Relaxed surfaces of CsBa3La4Zn4Au12 (P6/mmm)

Miller indices refer to the conventional cell with roughly a = 9.4 Å, c = 8.2 Å. A slab's termination, or an adsorbate's site, needn't be the most stable one. Unless it was free, the lattice is the bulk crystal's, which may come from another functional.

A (0001) slab with Au12Cs8La4Zn4 beyond the crystal's formula (Au24Ba3Cs9La8Zn8), relaxed in r2SCAN:
52
Lattice="9.4235 0 0 -4.7118 8.161 0 0 0 32.9775" pbc="T T F"
Cs 4.712 0 8.047
Cs -2.356 4.081 8.047
Cs 2.356 4.081 8.047
Cs 0 0 8.193
Au 2.454 1.417 10.632
Au 6.969 1.417 10.632
Au 0 2.834 10.632
Au 4.712 5.327 10.632
Au -2.257 6.744 10.632
Au 2.257 6.744 10.632
Zn 4.712 2.72 10.658
Zn 0 5.441 10.658
La 4.712 0 12.349
La -2.356 4.081 12.349
La 2.356 4.081 12.349
La 0 0 12.373
Au 2.465 1.423 14.093
Au 6.959 1.423 14.093
Zn 4.712 2.72 14.144
Au 0 2.846 14.093
Au 4.712 5.315 14.093
Zn 0 5.441 14.144
Au -2.247 6.738 14.093
Au 2.247 6.738 14.093
Cs 0 0 16.489
Ba 4.712 0 16.489
Ba -2.356 4.081 16.489
Ba 2.356 4.081 16.489
Zn 4.712 2.72 18.834
Zn 0 5.441 18.834
Au 2.465 1.423 18.885
Au 6.959 1.423 18.885
Au 0 2.846 18.885
Au 4.712 5.315 18.885
Au -2.247 6.738 18.885
Au 2.247 6.738 18.885
La 0 0 20.604
La 4.712 0 20.629
La -2.356 4.081 20.629
La 2.356 4.081 20.629
Au 2.454 1.417 22.345
Au 6.969 1.417 22.345
Zn 4.712 2.72 22.32
Au 0 2.834 22.345
Au 4.712 5.327 22.345
Zn 0 5.441 22.32
Au -2.257 6.744 22.345
Au 2.257 6.744 22.345
Cs 0 0 24.784
Cs 4.712 0 24.93
Cs -2.356 4.081 24.93
Cs 2.356 4.081 24.93

A (0001) slab with Au12Ba2Cs6La4Zn4 beyond the crystal's formula (Au24Ba5Cs7La8Zn8), relaxed in r2SCAN:
52
Lattice="9.4235 0 0 -4.7118 8.161 0 0 0 32.9775" pbc="T T F"
Cs 4.712 0 7.98
Cs 2.356 4.081 7.98
Cs 0 0 8.131
Ba -2.356 4.081 8.58
Au 2.434 1.406 10.629
Au 6.961 1.42 10.568
Zn 4.686 2.705 10.606
Au 0.001 2.843 10.568
Au 4.71 5.318 10.568
Zn 0.026 5.456 10.606
Au -2.249 6.741 10.568
Au 2.277 6.755 10.629
La 0 0 12.347
La 4.712 0 12.336
La 2.356 4.081 12.336
La -2.356 4.081 12.389
Au 2.462 1.422 14.089
Au 6.957 1.42 14.092
Au 0.004 2.846 14.092
Au 4.708 5.315 14.092
Au -2.245 6.741 14.092
Au 2.249 6.739 14.089
Zn 4.705 2.716 14.155
Zn 0.007 5.445 14.155
Cs 0 0 16.489
Ba 4.712 0 16.489
Ba -2.356 4.081 16.489
Ba 2.356 4.081 16.489
Zn 4.705 2.716 18.823
Zn 0.007 5.445 18.823
Au 2.462 1.422 18.888
Au 6.957 1.42 18.886
Au 0.004 2.846 18.886
Au 4.708 5.315 18.886
Au -2.245 6.741 18.886
Au 2.249 6.739 18.888
La 0 0 20.631
La 4.712 0 20.642
La -2.356 4.081 20.588
La 2.356 4.081 20.642
Au 2.434 1.406 22.349
Au 2.277 6.755 22.349
Au 6.961 1.42 22.409
Zn 4.686 2.705 22.371
Au 0.001 2.843 22.409
Au 4.71 5.318 22.409
Zn 0.026 5.456 22.371
Au -2.249 6.741 22.409
Ba -2.356 4.081 24.398
Cs 0 0 24.847
Cs 4.712 0 24.997
Cs 2.356 4.081 24.997

A (0001) slab with Cs8 beyond the crystal's formula (Au48Ba12Cs12La16Zn16), relaxed in r2SCAN:
104
Lattice="9.4235 0 0 0 16.322 0 0 0 32.9775" pbc="T T F"
Cs 2.356 4.076 8.022
Cs 7.067 4.076 8.022
Cs 0 8.17 7.989
Cs 0 0.001 8.057
Cs 4.712 8.154 8.139
Ba 2.374 12.256 8.504
Ba 7.049 12.256 8.504
Ba 4.712 16.273 8.536
Au 4.712 11.007 10.54
Au 0 13.478 10.521
Au 2.447 14.88 10.541
Au 6.976 14.88 10.541
Au 2.467 1.394 10.566
Au 6.957 1.394 10.566
Zn 4.712 2.725 10.58
Au 0 2.808 10.614
Au 4.712 5.337 10.613
Zn 0 5.434 10.626
Au 2.251 6.765 10.622
Au 7.172 6.765 10.622
Au 2.269 9.602 10.575
Au 7.154 9.602 10.575
Zn 0 10.873 10.562
Zn 4.712 13.603 10.588
La 2.362 4.073 12.317
La 7.062 4.073 12.317
La 0 8.179 12.329
La 4.712 8.178 12.335
La 0 16.297 12.303
La 2.353 12.243 12.391
La 7.07 12.243 12.391
La 4.712 16.309 12.378
Au 2.463 1.427 14.076
Au 6.961 1.427 14.076
Au 0 2.842 14.059
Au 4.712 5.321 14.078
Zn 0 5.44 14.121
Au 2.244 6.735 14.071
Au 7.18 6.735 14.071
Au 2.246 9.579 14.097
Au 7.177 9.579 14.097
Au 4.712 11.003 14.106
Au 0 13.476 14.102
Au 2.462 14.897 14.098
Au 6.962 14.897 14.098
Zn 4.712 2.724 14.153
Zn 0 10.875 14.197
Zn 4.712 13.599 14.21
Cs 0 0 16.489
Ba 4.712 0 16.489
Ba 2.352 4.088 16.463
Ba 7.071 4.088 16.463
Ba 0 8.161 16.489
Cs 4.712 8.161 16.489
Ba 2.352 12.234 16.515
Ba 7.071 12.234 16.515
Zn 4.712 2.723 18.767
Zn 0 5.447 18.78
Zn 4.712 13.598 18.824
Au 2.462 1.425 18.879
Au 6.962 1.425 18.879
Au 0 2.846 18.875
Au 4.712 5.319 18.871
Au 2.246 6.743 18.881
Au 7.177 6.743 18.881
Au 2.244 9.587 18.907
Au 7.18 9.587 18.907
Zn 0 10.882 18.857
Au 4.712 11.002 18.899
Au 0 13.48 18.918
Au 2.463 14.895 18.901
Au 6.961 14.895 18.901
La 4.712 0.013 20.599
La 2.353 4.079 20.586
La 7.07 4.079 20.586
La 0 8.143 20.648
La 4.712 8.144 20.642
La 0 0.025 20.674
La 2.362 12.249 20.66
La 7.062 12.249 20.66
Au 2.447 1.442 22.436
Au 6.976 1.442 22.436
Zn 4.712 2.719 22.389
Au 4.712 5.315 22.437
Zn 0 5.449 22.416
Au 2.269 6.72 22.403
Au 7.154 6.72 22.403
Au 2.251 9.557 22.356
Au 7.172 9.557 22.356
Zn 0 10.888 22.352
Au 4.712 10.985 22.364
Au 0 13.514 22.364
Zn 4.712 13.597 22.397
Au 2.467 14.928 22.412
Au 6.957 14.928 22.412
Au 0 2.844 22.456
Ba 4.712 0.049 24.441
Ba 2.374 4.066 24.473
Ba 7.049 4.066 24.473
Cs 4.712 8.168 24.839
Cs 0 -0.001 24.921
Cs 0 8.152 24.988
Cs 2.356 12.246 24.955
Cs 7.067 12.246 24.955

A (0001) slab with BaCs3 beyond the crystal's formula (Au24Ba7Cs5La8Zn8), relaxed in r2SCAN:
52
Lattice="9.4235 0 0 -4.7118 8.161 0 0 0 32.9775" pbc="T T F"
Cs 4.712 0 7.943
Cs 0 0 8.083
Ba -2.356 4.081 8.56
Ba 2.356 4.081 8.56
Au 0 2.848 10.535
Au 4.712 5.313 10.535
Au 2.446 1.412 10.592
Au 6.977 1.412 10.592
Zn 4.712 2.692 10.591
Zn 0 5.469 10.591
Au -2.266 6.749 10.592
Au 2.266 6.749 10.592
La 0 0 12.319
La 4.712 0 12.332
La -2.356 4.081 12.391
La 2.356 4.081 12.391
Au 2.464 1.418 14.089
Au 6.959 1.418 14.089
Au 0 2.845 14.096
Au 4.712 5.316 14.096
Au -2.248 6.743 14.089
Au 2.248 6.743 14.089
Zn 4.712 2.713 14.18
Zn 0 5.449 14.18
Cs 0 0 16.489
Ba 4.712 0 16.489
Ba -2.356 4.081 16.489
Ba 2.356 4.081 16.489
Zn 4.712 2.713 18.798
Zn 0 5.449 18.798
Au 2.464 1.418 18.888
Au 6.959 1.418 18.888
Au 0 2.845 18.882
Au 4.712 5.316 18.882
Au -2.248 6.743 18.888
Au 2.248 6.743 18.888
La 4.712 0 20.645
La -2.356 4.081 20.586
La 2.356 4.081 20.586
La 0 0 20.659
Au 2.446 1.412 22.385
Au 6.977 1.412 22.385
Zn 4.712 2.692 22.387
Au 0 2.848 22.442
Au 4.712 5.313 22.442
Zn 0 5.469 22.387
Au -2.266 6.749 22.385
Au 2.266 6.749 22.385
Ba -2.356 4.081 24.417
Ba 2.356 4.081 24.417
Cs 0 0 24.895
Cs 4.712 0 25.034

A (0001) slab with Ba3Cs beyond the crystal's formula (Au24Ba9Cs3La8Zn8), relaxed in r2SCAN:
52
Lattice="9.4235 0 0 -4.7118 8.161 0 0 0 32.9775" pbc="T T F"
Cs 0 0 8.022
Ba 4.712 0 8.522
Ba -2.356 4.081 8.522
Ba 2.356 4.081 8.522
Au 2.454 1.417 10.544
Au 6.97 1.417 10.544
Au 0 2.833 10.544
Au 4.712 5.328 10.544
Au -2.258 6.744 10.544
Au 2.258 6.744 10.544
Zn 4.712 2.72 10.562
Zn 0 5.441 10.562
La 0 0 12.277
La 4.712 0 12.376
La -2.356 4.081 12.376
La 2.356 4.081 12.376
Au 2.461 1.421 14.091
Au 6.962 1.421 14.091
Au 0 2.842 14.091
Au 4.712 5.319 14.091
Au -2.25 6.74 14.091
Au 2.25 6.74 14.091
Zn 4.712 2.72 14.199
Zn 0 5.441 14.199
Cs 0 0 16.489
Ba 4.712 0 16.489
Ba -2.356 4.081 16.489
Ba 2.356 4.081 16.489
Zn 4.712 2.72 18.779
Zn 0 5.441 18.779
Au 2.461 1.421 18.887
Au 6.962 1.421 18.887
Au 0 2.842 18.887
Au 4.712 5.319 18.887
Au -2.25 6.74 18.887
Au 2.25 6.74 18.887
La 4.712 0 20.601
La -2.356 4.081 20.601
La 2.356 4.081 20.601
La 0 0 20.701
Au 2.454 1.417 22.433
Au 6.97 1.417 22.433
Zn 4.712 2.72 22.416
Au 0 2.833 22.433
Au 4.712 5.328 22.433
Zn 0 5.441 22.416
Au -2.258 6.744 22.433
Au 2.258 6.744 22.433
Ba 4.712 0 24.456
Ba -2.356 4.081 24.456
Ba 2.356 4.081 24.456
Cs 0 0 24.956

A (0001) slab with Ba8 beyond the crystal's formula (Au48Ba20Cs4La16Zn16), relaxed in r2SCAN:
104
Lattice="9.4235 0 0 0 16.322 0 0 0 32.9775" pbc="T T F"
Cs 4.712 8.161 8
Ba 4.712 0 8.461
Ba 2.343 4.063 8.48
Ba 7.081 4.063 8.48
Ba 0 8.161 8.496
Ba 2.343 12.259 8.48
Ba 7.081 12.259 8.48
Ba 0 0 8.588
Au 2.452 1.414 10.505
Au 6.971 1.414 10.505
Zn 4.712 2.71 10.549
Au 0 2.825 10.509
Au 4.712 5.321 10.512
Au 2.257 6.739 10.514
Au 7.167 6.739 10.514
Au 2.257 9.583 10.514
Au 7.167 9.583 10.514
Au 4.712 11.001 10.512
Au 0 13.497 10.509
Zn 4.712 13.612 10.549
Au 2.452 14.908 10.505
Au 6.971 14.908 10.505
Zn 0 5.433 10.556
Zn 0 10.889 10.556
La 4.712 8.161 12.261
La 0 0 12.388
La 4.712 0 12.362
La 2.359 4.074 12.359
La 7.065 4.074 12.359
La 0 8.161 12.353
La 2.359 12.248 12.359
La 7.065 12.248 12.359
Au 2.469 1.428 14.097
Au 6.955 1.428 14.097
Au 0 2.853 14.095
Au 4.712 5.324 14.08
Au 2.249 6.739 14.076
Au 7.175 6.739 14.076
Au 2.249 9.583 14.076
Au 7.175 9.583 14.076
Au 4.712 10.998 14.08
Au 0 13.469 14.095
Au 2.469 14.894 14.097
Au 6.955 14.894 14.097
Zn 4.712 2.728 14.198
Zn 0 5.448 14.189
Zn 0 10.874 14.189
Zn 4.712 13.594 14.198
Cs 0 0 16.489
Ba 4.712 0 16.489
Ba 2.357 4.096 16.489
Ba 7.066 4.096 16.489
Ba 0 8.161 16.489
Cs 4.712 8.161 16.489
Ba 2.357 12.226 16.489
Ba 7.066 12.226 16.489
Zn 4.712 2.728 18.779
Zn 0 5.448 18.788
Zn 0 10.874 18.788
Zn 4.712 13.594 18.779
Au 2.469 1.428 18.88
Au 6.955 1.428 18.88
Au 0 2.853 18.883
Au 4.712 5.324 18.898
Au 2.249 6.739 18.901
Au 7.175 6.739 18.901
Au 2.249 9.583 18.901
Au 7.175 9.583 18.901
Au 4.712 10.998 18.898
Au 0 13.469 18.883
Au 2.469 14.894 18.88
Au 6.955 14.894 18.88
La 0 0 20.589
La 4.712 0 20.616
La 2.359 4.074 20.618
La 7.065 4.074 20.618
La 0 8.161 20.624
La 2.359 12.248 20.618
La 7.065 12.248 20.618
La 4.712 8.161 20.717
Zn 4.712 2.71 22.428
Zn 0 5.433 22.421
Zn 0 10.889 22.421
Zn 4.712 13.612 22.428
Au 2.452 1.414 22.473
Au 6.971 1.414 22.473
Au 0 2.825 22.468
Au 4.712 5.321 22.465
Au 2.257 6.739 22.463
Au 7.167 6.739 22.463
Au 2.257 9.583 22.463
Au 7.167 9.583 22.463
Au 4.712 11.001 22.465
Au 0 13.497 22.468
Au 2.452 14.908 22.473
Au 6.971 14.908 22.473
Ba 0 0 24.39
Ba 4.712 0 24.517
Ba 2.343 4.063 24.497
Ba 7.081 4.063 24.497
Ba 0 8.161 24.482
Ba 2.343 12.259 24.497
Ba 7.081 12.259 24.497
Cs 4.712 8.161 24.978
